Relaxed structures: Fm-3m Al(111) on R-3m RbSmO2(0001)

19 cells of Al(111) on 12 of RbSmO2(0001), with [32-5] along [01-10]; the film is strained by +0.9% and +0.9% in the plane and −0.5% along its normal. The learned potential PET-MAD placed the film on the substrate, for up to three pairs of terminations. DFT then relaxed up to 6 Å on each side of the interface, with the rest of the substrate held and the rest of the film rigid, and the same atoms of each slab alone.

The interface (Al114O72Rb36Sm36), relaxed in r2SCAN+rVV10:
258
Lattice="-10.7161 6.1869 0 -10.7161 -6.1869 0 0 0 48" pbc="T T F"
Rb -9.06 -3.172 7.009
Rb -17.99 -0.078 7.009
Rb -10.846 -0.078 7.009
Rb -3.702 -0.078 7.009
Rb -12.632 3.015 7.009
Rb -5.488 3.015 7.009
O -7.219 -4.167 8.819
O -16.149 -1.074 8.819
O -9.005 -1.074 8.819
O -1.861 -1.074 8.819
O -10.791 2.02 8.819
O -3.647 2.02 8.819
O -10.674 -4.099 8.941
O -19.604 -1.005 8.941
O -12.46 -1.005 8.941
O -5.316 -1.005 8.941
O -14.246 2.088 8.941
O -7.102 2.088 8.941
Sm -12.492 -5.149 9.893
Sm -14.278 -2.055 9.893
Sm -7.134 -2.055 9.893
Sm -16.064 1.038 9.893
Sm -8.92 1.038 9.893
Sm -10.706 4.132 9.893
Sm -8.949 -5.165 10.028
Sm -10.735 -2.072 10.028
Sm -3.591 -2.072 10.028
Sm -12.521 1.022 10.028
Sm -5.377 1.022 10.028
Sm -7.163 4.115 10.028
O -16.053 -3.08 11.118
O -12.544 -3.116 11.065
O -8.909 -3.08 11.118
O -5.4 -3.116 11.065
O -17.839 0.014 11.118
O -14.33 -0.023 11.065
O -10.695 0.014 11.118
O -7.186 -0.023 11.065
O -3.551 0.014 11.118
O -0.042 -0.023 11.065
O -12.481 3.107 11.118
O -8.972 3.07 11.065
Rb -10.716 -4.125 13.151
Rb -7.144 -4.125 13.151
Rb -16.074 -1.031 13.151
Rb -12.502 -1.031 13.151
Rb -8.93 -1.031 13.151
Rb -5.358 -1.031 13.151
Rb -1.786 -1.031 13.151
Rb -14.288 2.062 13.151
Rb -10.716 2.062 13.151
Rb -7.144 2.062 13.151
Rb -3.572 2.062 13.151
Rb -8.93 5.156 13.151
O -8.93 -5.156 15.224
O -14.288 -2.062 15.224
O -10.716 -2.062 15.224
O -7.144 -2.062 15.224
O -3.572 -2.062 15.224
O -16.074 1.031 15.224
O -12.502 1.031 15.224
O -8.93 1.031 15.224
O -5.358 1.031 15.224
O -1.786 1.031 15.224
O -10.716 4.125 15.224
O -7.144 4.125 15.224
Sm -12.502 -3.094 16.402
Sm -8.93 -3.094 16.402
Sm -5.358 -3.094 16.402
Sm -17.86 0 16.402
Sm -14.288 0 16.402
Sm -10.716 0 16.402
Sm -7.144 0 16.402
Sm -3.572 0 16.402
Sm 0 0 16.402
Sm -12.502 3.094 16.402
Sm -8.93 3.094 16.402
Sm -5.358 3.093 16.402
O -10.716 -4.125 17.581
O -7.144 -4.125 17.581
O -16.074 -1.031 17.581
O -12.502 -1.031 17.581
O -8.93 -1.031 17.581
O -5.358 -1.031 17.581
O -1.786 -1.031 17.581
O -14.288 2.062 17.581
O -10.716 2.062 17.581
O -7.144 2.062 17.581
O -3.572 2.062 17.581
O -8.93 5.156 17.581
Rb -8.93 -5.156 19.654
Rb -14.288 -2.062 19.654
Rb -10.716 -2.062 19.654
Rb -7.144 -2.062 19.654
Rb -3.572 -2.062 19.654
Rb -16.074 1.031 19.654
Rb -12.502 1.031 19.654
Rb -8.93 1.031 19.654
Rb -5.358 1.031 19.654
Rb -1.786 1.031 19.654
Rb -10.716 4.125 19.654
Rb -7.144 4.125 19.654
O -10.672 -6.159 21.741
O -12.458 -3.067 21.741
O -8.966 -3.113 21.667
O -5.314 -3.067 21.74
O -17.896 -0.019 21.666
O -14.243 0.027 21.74
O -10.752 -0.02 21.667
O -7.101 0.026 21.741
O -3.609 -0.019 21.667
O -12.538 3.074 21.666
O -8.886 3.121 21.74
O -5.394 3.074 21.666
Sm -14.282 -4.12 22.814
Sm -7.138 -4.12 22.813
Sm -16.068 -1.026 22.812
Sm -8.924 -1.027 22.813
Sm -1.781 -1.026 22.813
Sm -10.71 2.068 22.812
Sm -10.73 -4.131 22.991
Sm -12.516 -1.037 22.992
Sm -5.372 -1.038 22.992
Sm -14.301 2.056 22.992
Sm -7.158 2.056 22.992
Sm -8.944 5.15 22.992
O -14.351 -2.097 23.954
O -7.207 -2.098 23.954
O -16.136 0.996 23.953
O -8.992 0.997 23.953
O -1.849 0.996 23.954
O -10.778 4.09 23.953
O -8.849 -5.107 24.083
O -17.779 -2.013 24.083
O -10.635 -2.014 24.083
O -3.492 -2.013 24.083
O -12.421 1.081 24.083
O -5.278 1.08 24.083
Rb -15.948 -3.018 25.923
Rb -8.807 -3.028 25.922
Rb -17.73 0.075 25.923
Rb -10.587 0.08 25.922
Rb -3.451 0.073 25.924
Rb -12.376 3.174 25.923
Al -10.04 -5.026 29.53
Al -11.732 -2.747 29.526
Al -6.096 -2.094 29.52
Al -19.07 -1.121 29.544
Al -13.427 -0.473 29.526
Al -7.791 0.185 29.526
Al -15.119 1.808 29.519
Al -9.484 2.461 29.528
Al -11.171 4.743 29.537
Al -14.548 -3.077 29.562
Al -8.916 -2.413 29.592
Al -3.276 -1.773 29.553
Al -16.245 -0.797 29.555
Al -10.608 -0.145 29.6
Al -4.973 0.513 29.555
Al -2.14 0.836 29.554
Al -17.94 1.492 29.565
Al -12.299 2.127 29.576
Al -6.667 2.788 29.558
Al -13.063 -3.74 31.884
Al -10.249 -3.416 31.886
Al -7.419 -3.086 31.89
Al -17.579 -1.784 31.886
Al -14.756 -1.459 31.884
Al -11.942 -1.139 31.889
Al -9.112 -0.805 31.898
Al -6.299 -0.484 31.879
Al -3.477 -0.157 31.885
Al -0.654 0.167 31.881
Al -19.271 0.495 31.883
Al -16.446 0.821 31.883
Al -13.633 1.143 31.883
Al -10.808 1.475 31.895
Al -7.992 1.795 31.881
Al -5.17 2.122 31.889
Al -15.323 3.424 31.877
Al -12.501 3.754 31.886
Al -9.681 4.075 31.88
Al -11.571 -4.405 34.177
Al -8.751 -4.079 34.177
Al -16.083 -2.451 34.177
Al -13.263 -2.125 34.177
Al -10.443 -1.8 34.177
Al -7.623 -1.474 34.177
Al -4.803 -1.148 34.177
Al -1.983 -0.823 34.177
Al -17.775 -0.172 34.177
Al -14.955 0.154 34.177
Al -12.135 0.48 34.177
Al -9.315 0.805 34.177
Al -6.495 1.131 34.177
Al -3.675 1.457 34.177
Al -16.647 2.433 34.177
Al -13.827 2.759 34.177
Al -11.007 3.085 34.177
Al -8.187 3.41 34.177
Al -9.879 5.69 34.177
Al -10.067 -5.056 36.461
Al -14.579 -3.102 36.461
Al -11.759 -2.777 36.461
Al -8.939 -2.451 36.461
Al -6.119 -2.125 36.461
Al -3.299 -1.8 36.461
Al -19.091 -1.148 36.461
Al -16.271 -0.823 36.461
Al -13.451 -0.497 36.461
Al -10.631 -0.172 36.461
Al -7.811 0.154 36.461
Al -4.991 0.48 36.461
Al -2.171 0.805 36.461
Al -17.963 1.457 36.461
Al -15.143 1.782 36.461
Al -12.323 2.108 36.461
Al -9.503 2.433 36.461
Al -6.683 2.759 36.461
Al -11.195 4.713 36.461
Al -13.075 -3.756 38.742
Al -10.255 -3.43 38.742
Al -7.435 -3.105 38.742
Al -17.587 -1.802 38.742
Al -14.767 -1.477 38.742
Al -11.947 -1.151 38.742
Al -9.127 -0.825 38.742
Al -6.307 -0.5 38.742
Al -3.487 -0.174 38.742
Al -0.667 0.152 38.742
Al -19.279 0.477 38.742
Al -16.459 0.803 38.742
Al -13.639 1.129 38.742
Al -10.819 1.454 38.742
Al -7.999 1.78 38.742
Al -5.179 2.105 38.742
Al -15.331 3.408 38.742
Al -12.511 3.734 38.742
Al -9.691 4.059 38.742
Al -11.569 -4.403 41.049
Al -8.749 -4.077 41.049
Al -16.082 -2.449 41.049
Al -13.261 -2.123 41.049
Al -10.441 -1.798 41.049
Al -7.622 -1.472 41.049
Al -4.801 -1.147 41.049
Al -1.981 -0.821 41.049
Al -17.774 -0.17 41.049
Al -14.953 0.156 41.049
Al -12.133 0.482 41.049
Al -9.313 0.807 41.049
Al -6.493 1.133 41.049
Al -3.673 1.458 41.049
Al -16.646 2.435 41.049
Al -13.825 2.761 41.049
Al -11.005 3.087 41.049
Al -8.185 3.412 41.049
Al -9.878 5.692 41.049

The strained slab of Fm-3m Al(111) alone (Al114), relaxed in r2SCAN+rVV10:
114
Lattice="-10.7161 6.1869 0 -10.7161 -6.1869 0 0 0 25.6" pbc="T T F"
Al -10.036 -5.016 7.023
Al -14.548 -3.063 7.023
Al -11.728 -2.737 7.023
Al -8.908 -2.411 7.023
Al -6.088 -2.086 7.023
Al -3.268 -1.76 7.023
Al -19.06 -1.109 7.023
Al -16.24 -0.783 7.023
Al -13.42 -0.458 7.023
Al -10.6 -0.132 7.023
Al -7.78 0.194 7.023
Al -4.96 0.519 7.023
Al -2.14 0.845 7.023
Al -17.932 1.496 7.023
Al -15.112 1.822 7.023
Al -12.292 2.147 7.023
Al -9.472 2.473 7.023
Al -6.652 2.799 7.023
Al -11.164 4.752 7.023
Al -13.057 -3.726 9.366
Al -10.237 -3.401 9.366
Al -7.417 -3.075 9.366
Al -17.569 -1.773 9.366
Al -14.749 -1.447 9.366
Al -11.929 -1.121 9.366
Al -9.109 -0.796 9.366
Al -6.289 -0.47 9.366
Al -3.469 -0.145 9.366
Al -0.649 0.181 9.366
Al -19.261 0.507 9.366
Al -16.441 0.832 9.366
Al -13.621 1.158 9.366
Al -10.801 1.484 9.366
Al -7.981 1.809 9.366
Al -5.161 2.135 9.366
Al -15.313 3.437 9.366
Al -12.493 3.763 9.366
Al -9.673 4.089 9.366
Al -11.557 -4.384 11.658
Al -8.737 -4.059 11.658
Al -16.069 -2.43 11.658
Al -13.249 -2.105 11.658
Al -10.429 -1.779 11.658
Al -7.609 -1.454 11.658
Al -4.789 -1.128 11.658
Al -1.969 -0.802 11.658
Al -20.581 -0.477 11.658
Al -17.761 -0.151 11.658
Al -14.941 0.175 11.658
Al -12.121 0.5 11.658
Al -9.301 0.826 11.658
Al -6.481 1.151 11.658
Al -3.661 1.477 11.658
Al -16.633 2.454 11.658
Al -13.813 2.78 11.658
Al -10.993 3.105 11.658
Al -8.173 3.431 11.658
Al -10.053 -5.035 13.942
Al -14.565 -3.082 13.942
Al -11.745 -2.756 13.942
Al -8.925 -2.43 13.942
Al -6.105 -2.105 13.942
Al -3.285 -1.779 13.942
Al -19.077 -1.128 13.942
Al -16.257 -0.802 13.942
Al -13.437 -0.477 13.942
Al -10.617 -0.151 13.942
Al -7.797 0.175 13.942
Al -4.977 0.5 13.942
Al -2.157 0.826 13.942
Al -17.949 1.477 13.942
Al -15.129 1.803 13.942
Al -12.309 2.128 13.942
Al -9.489 2.454 13.942
Al -6.669 2.78 13.942
Al -11.181 4.733 13.942
Al -13.061 -3.735 16.223
Al -10.241 -3.41 16.223
Al -7.421 -3.084 16.223
Al -17.573 -1.782 16.223
Al -14.753 -1.456 16.223
Al -11.933 -1.13 16.223
Al -9.113 -0.805 16.223
Al -6.293 -0.479 16.223
Al -3.473 -0.153 16.223
Al -0.653 0.172 16.223
Al -19.265 0.498 16.223
Al -16.445 0.823 16.223
Al -13.625 1.149 16.223
Al -10.805 1.475 16.223
Al -7.985 1.8 16.223
Al -5.165 2.126 16.223
Al -15.317 3.428 16.223
Al -12.497 3.754 16.223
Al -9.677 4.08 16.223
Al -11.555 -4.382 18.529
Al -8.735 -4.057 18.529
Al -16.067 -2.429 18.529
Al -13.247 -2.103 18.529
Al -10.427 -1.777 18.529
Al -7.607 -1.452 18.529
Al -4.787 -1.126 18.529
Al -1.967 -0.8 18.529
Al -20.579 -0.475 18.529
Al -17.759 -0.149 18.529
Al -14.939 0.176 18.529
Al -12.119 0.502 18.529
Al -9.299 0.828 18.529
Al -6.479 1.153 18.529
Al -3.659 1.479 18.529
Al -16.631 2.456 18.529
Al -13.811 2.781 18.529
Al -10.991 3.107 18.529
Al -8.171 3.433 18.529
